Relaxed structures: Fm-3m TiN(100) on P213 ZrOS(100)

4 cells of TiN(100) on 1 of ZrOS(100), with [01-1] along [010]; the film is strained by −4.6% and −4.6% in the plane and +1.7% along its normal. The learned potential PET-MAD placed the film on the substrate, for up to three pairs of terminations. DFT then relaxed up to 6 Å on each side of the interface, with the rest of the substrate held and the rest of the film rigid, and the same atoms of each slab alone.

The interface (24 N, 14 O, 14 S, 24 Ti and 14 Zr atoms), relaxed in r2SCAN+rVV10:
90
Lattice="5.708 0 0 0 5.708 0 0 0 44.8" pbc="T T F"
O 0.837 0.576 6.723
S 3.427 5.129 6.821
Zr 4.854 1.415 6.891
S 0.43 3.29 7.828
O 3.295 2.33 7.872
Zr 1.885 0.961 8.361
Zr 3.895 3.849 9.136
S 5.213 0.503 9.586
O 2.337 5.128 9.661
S 2.393 2.365 10.682
O 5.17 3.416 10.73
Zr 1.05 4.66 11.199
Zr 4.686 1.832 11.987
O 0.54 0.54 12.47
S 3.327 5.235 12.537
O 3.394 2.314 13.55
S 0.473 3.327 13.483
Zr 1.832 1.022 14.032
Zr 3.876 3.876 14.841
O 2.314 5.168 15.324
S 5.235 0.473 15.391
S 2.381 2.381 16.337
O 5.168 3.394 16.404
Zr 1.022 4.686 16.886
Zr 4.686 1.832 17.695
O 0.54 0.54 18.178
S 3.327 5.235 18.245
S 0.473 3.327 19.191
O 3.394 2.314 19.258
Zr 1.832 1.022 19.74
Zr 3.898 3.89 20.543
O 2.333 5.172 21.024
S 5.234 0.491 21.052
S 2.369 2.384 22.088
O 5.18 3.428 22.089
Zr 1.023 4.727 22.571
Zr 4.656 1.913 23.429
O 0.393 0.533 23.825
S 3.324 5.26 24.027
S 0.545 3.397 24.819
Zr 1.924 1.319 24.965
O 3.577 2.442 25.093
N 1.992 1.206 27.114
Ti 3.465 2.637 27.163
N 4.869 1.205 27.288
Ti 0.566 2.694 27.308
N 2.021 4.072 27.341
N 4.843 4.082 27.33
Ti 3.446 5.468 27.322
Ti 0.551 5.468 27.389
Ti 2.017 1.239 29.249
N 0.591 2.647 29.427
N 3.438 2.646 29.407
Ti 4.858 4.069 29.433
N 0.592 5.513 29.414
N 3.434 5.513 29.406
Ti 4.862 1.232 29.48
Ti 2.022 4.068 29.485
N 2.017 1.229 31.566
N 4.87 1.23 31.614
Ti 0.591 2.655 31.571
Ti 3.445 2.656 31.576
N 2.018 4.083 31.618
N 4.871 4.082 31.591
Ti 0.593 5.512 31.562
Ti 3.441 5.511 31.569
N 0.59 2.656 33.734
N 3.444 2.656 33.734
N 0.59 5.51 33.734
N 3.444 5.51 33.734
Ti 2.016 1.23 33.762
Ti 4.87 1.23 33.762
Ti 2.016 4.084 33.762
Ti 4.87 4.084 33.762
N 2.015 1.228 35.895
N 4.869 1.228 35.895
Ti 0.587 2.655 35.876
Ti 3.441 2.655 35.876
N 2.015 4.082 35.895
N 4.869 4.082 35.895
Ti 0.587 5.509 35.876
Ti 3.441 5.509 35.876
Ti 2.016 1.228 37.92
Ti 4.87 1.228 37.92
Ti 2.016 4.082 37.92
Ti 4.87 4.082 37.92
N 0.589 2.657 38.157
N 3.443 2.657 38.157
N 0.589 5.511 38.157
N 3.443 5.511 38.157

The strained slab of Fm-3m TiN(100) alone (24 N and 24 Ti atoms), relaxed in r2SCAN+rVV10:
48
Lattice="5.708 0 0 0 5.708 0 0 0 24" pbc="T T F"
N 2.024 1.263 6.527
N 4.878 1.263 6.527
N 2.024 4.117 6.527
N 4.878 4.117 6.527
Ti 0.597 2.69 6.737
Ti 3.451 2.69 6.737
Ti 0.597 5.544 6.737
Ti 3.451 5.544 6.737
Ti 2.024 1.263 8.787
Ti 4.878 1.263 8.787
N 0.597 2.69 8.751
N 3.451 2.69 8.751
Ti 2.024 4.117 8.787
Ti 4.878 4.117 8.787
N 0.597 5.544 8.751
N 3.451 5.544 8.751
N 2.024 1.263 10.938
N 4.878 1.263 10.938
Ti 0.597 2.69 10.876
Ti 3.451 2.69 10.876
N 2.024 4.117 10.938
N 4.878 4.117 10.938
Ti 0.597 5.544 10.876
Ti 3.451 5.544 10.875
Ti 2.024 1.264 13.091
Ti 4.878 1.264 13.091
N 0.598 2.689 13.063
N 3.452 2.689 13.063
Ti 2.024 4.117 13.091
Ti 4.878 4.117 13.091
N 0.598 5.543 13.063
N 3.452 5.543 13.063
N 2.023 1.262 15.223
N 4.877 1.262 15.223
Ti 0.595 2.689 15.205
Ti 3.449 2.689 15.205
N 2.023 4.116 15.223
N 4.877 4.116 15.223
Ti 0.595 5.543 15.205
Ti 3.449 5.543 15.205
Ti 2.024 1.262 17.248
Ti 4.878 1.262 17.248
Ti 2.024 4.116 17.248
Ti 4.878 4.116 17.248
N 0.597 2.69 17.486
N 3.451 2.69 17.486
N 0.597 5.544 17.486
N 3.451 5.544 17.486

The interface (24 N, 14 O, 14 S, 24 Ti and 14 Zr atoms), relaxed in r2SCAN+rVV10:
90
Lattice="5.708 0 0 0 5.708 0 0 0 46.08" pbc="T T F"
S 2.578 2.355 7.014
O 5.412 3.293 7.171
Zr 1.189 4.28 7.856
Zr 4.662 1.896 8.405
O 0.548 0.471 8.676
S 3.433 5.222 8.927
O 3.439 2.306 10.025
S 0.511 3.268 10.015
Zr 1.829 0.99 10.31
Zr 3.849 3.899 11.287
O 2.299 5.192 11.691
S 5.26 0.463 11.765
S 2.381 2.381 12.733
O 5.168 3.394 12.801
Zr 1.022 4.686 13.283
Zr 4.686 1.832 14.092
O 0.54 0.54 14.574
S 3.327 5.235 14.642
S 0.473 3.327 15.587
O 3.394 2.314 15.655
Zr 1.832 1.022 16.137
Zr 3.876 3.876 16.946
O 2.314 5.168 17.428
S 5.235 0.473 17.496
S 2.381 2.381 18.441
O 5.168 3.394 18.509
Zr 1.022 4.686 18.991
Zr 4.686 1.832 19.8
O 0.54 0.54 20.282
S 3.327 5.235 20.35
S 0.458 3.313 21.313
O 3.397 2.316 21.393
Zr 1.837 1.013 21.818
Zr 3.881 3.828 22.732
S 5.228 0.417 23.101
O 2.296 5.123 23.054
S 2.283 2.326 24.202
O 5.135 3.317 24.362
Zr 0.979 4.679 24.594
Zr 4.517 1.542 25.44
S 3.132 5.141 25.911
O 0.284 0.234 26.051
N 4.529 2.091 27.424
Ti 0.243 0.478 28.071
Ti 3.081 0.485 28.213
N 1.656 1.921 28.277
Ti 3.089 3.384 28.267
N 1.628 4.763 28.303
Ti 0.203 3.329 28.373
N 4.539 4.804 28.406
N 0.228 0.506 30.387
N 3.088 0.505 30.378
N 0.229 3.347 30.401
N 3.083 3.35 30.361
Ti 1.65 4.795 30.416
Ti 1.662 1.915 30.464
Ti 4.512 4.793 30.477
Ti 4.509 1.909 30.556
Ti 3.084 0.497 32.54
Ti 0.227 3.351 32.533
Ti 3.084 3.354 32.541
Ti 0.233 0.497 32.561
N 1.657 1.925 32.613
N 4.51 1.925 32.62
N 1.657 4.778 32.615
N 4.512 4.78 32.625
N 0.231 0.498 34.733
N 3.085 0.498 34.733
N 0.231 3.352 34.733
N 3.085 3.352 34.733
Ti 1.657 1.926 34.761
Ti 4.511 1.926 34.761
Ti 1.657 4.78 34.761
Ti 4.511 4.78 34.761
Ti 0.227 0.498 36.875
Ti 3.081 0.498 36.875
N 1.656 1.924 36.894
N 4.51 1.924 36.894
Ti 0.227 3.352 36.875
Ti 3.081 3.352 36.875
N 1.656 4.778 36.894
N 4.51 4.778 36.894
Ti 1.657 1.925 38.919
Ti 4.511 1.925 38.919
Ti 1.657 4.779 38.919
Ti 4.511 4.779 38.919
N 0.23 0.499 39.156
N 3.084 0.499 39.156
N 0.23 3.353 39.156
N 3.084 3.353 39.156

The interface (24 N, 14 O, 14 S, 24 Ti and 14 Zr atoms), relaxed in r2SCAN+rVV10:
90
Lattice="5.708 0 0 0 5.708 0 0 0 48" pbc="T T F"
S 5.55 0.614 6.963
O 5.296 3.346 7.981
Zr 0.767 4.808 8.514
Zr 4.797 1.88 9.142
S 3.228 5.301 9.495
O 0.475 0.588 9.871
O 3.336 2.386 10.614
S 0.463 3.357 10.775
Zr 1.879 1.055 11.267
Zr 3.884 3.859 12.007
O 2.33 5.158 12.491
S 5.209 0.477 12.607
S 2.381 2.381 13.524
O 5.168 3.394 13.591
Zr 1.022 4.686 14.073
Zr 4.686 1.832 14.883
O 0.54 0.54 15.365
S 3.327 5.235 15.432
O 3.394 2.314 16.445
S 0.473 3.327 16.378
Zr 1.832 1.022 16.927
Zr 3.876 3.876 17.737
O 2.314 5.168 18.219
S 5.235 0.473 18.286
S 2.381 2.381 19.232
O 5.168 3.394 19.299
Zr 1.022 4.686 19.781
Zr 4.686 1.832 20.591
O 0.54 0.54 21.073
S 3.327 5.235 21.14
S 0.483 3.337 22.072
O 3.377 2.306 22.162
Zr 1.821 1.025 22.647
Zr 3.809 3.905 23.406
S 5.245 0.531 23.894
O 2.357 5.249 24.042
O 5.199 3.498 24.837
S 2.442 2.422 25.124
Zr 0.923 4.752 25.518
Zr 4.879 1.907 26.113
O 0.302 0.448 26.745
S 0.233 3.422 27.664
N 4.538 1.972 30.134
N 1.7 4.842 30.139
N 1.701 1.972 30.164
Ti 0.268 3.407 30.161
N 4.539 4.841 30.162
Ti 0.266 0.552 30.268
Ti 3.118 0.552 30.292
Ti 3.121 3.408 30.279
N 0.265 0.553 32.305
N 3.119 0.554 32.31
Ti 4.553 1.988 32.335
N 0.266 3.407 32.306
N 3.119 3.408 32.309
Ti 1.685 4.829 32.334
Ti 4.553 4.828 32.346
Ti 1.687 1.985 32.352
Ti 0.265 0.555 34.438
Ti 3.119 3.408 34.441
Ti 3.119 0.554 34.45
N 1.692 1.981 34.503
N 4.547 1.981 34.497
Ti 0.266 3.408 34.451
N 1.692 4.835 34.498
N 4.546 4.835 34.501
N 0.266 0.553 36.626
N 3.12 0.553 36.626
N 0.266 3.407 36.626
N 3.12 3.407 36.626
Ti 1.692 1.982 36.654
Ti 4.546 1.982 36.654
Ti 1.692 4.836 36.654
Ti 4.546 4.836 36.654
Ti 0.262 0.553 38.768
Ti 3.116 0.553 38.768
N 1.691 1.98 38.786
N 4.545 1.98 38.786
Ti 0.262 3.407 38.768
Ti 3.116 3.407 38.768
N 1.691 4.834 38.786
N 4.545 4.834 38.786
Ti 1.692 1.98 40.811
Ti 4.546 1.98 40.811
Ti 1.692 4.834 40.811
Ti 4.546 4.834 40.811
N 0.265 0.554 41.048
N 3.119 0.554 41.048
N 0.265 3.408 41.048
N 3.119 3.408 41.048
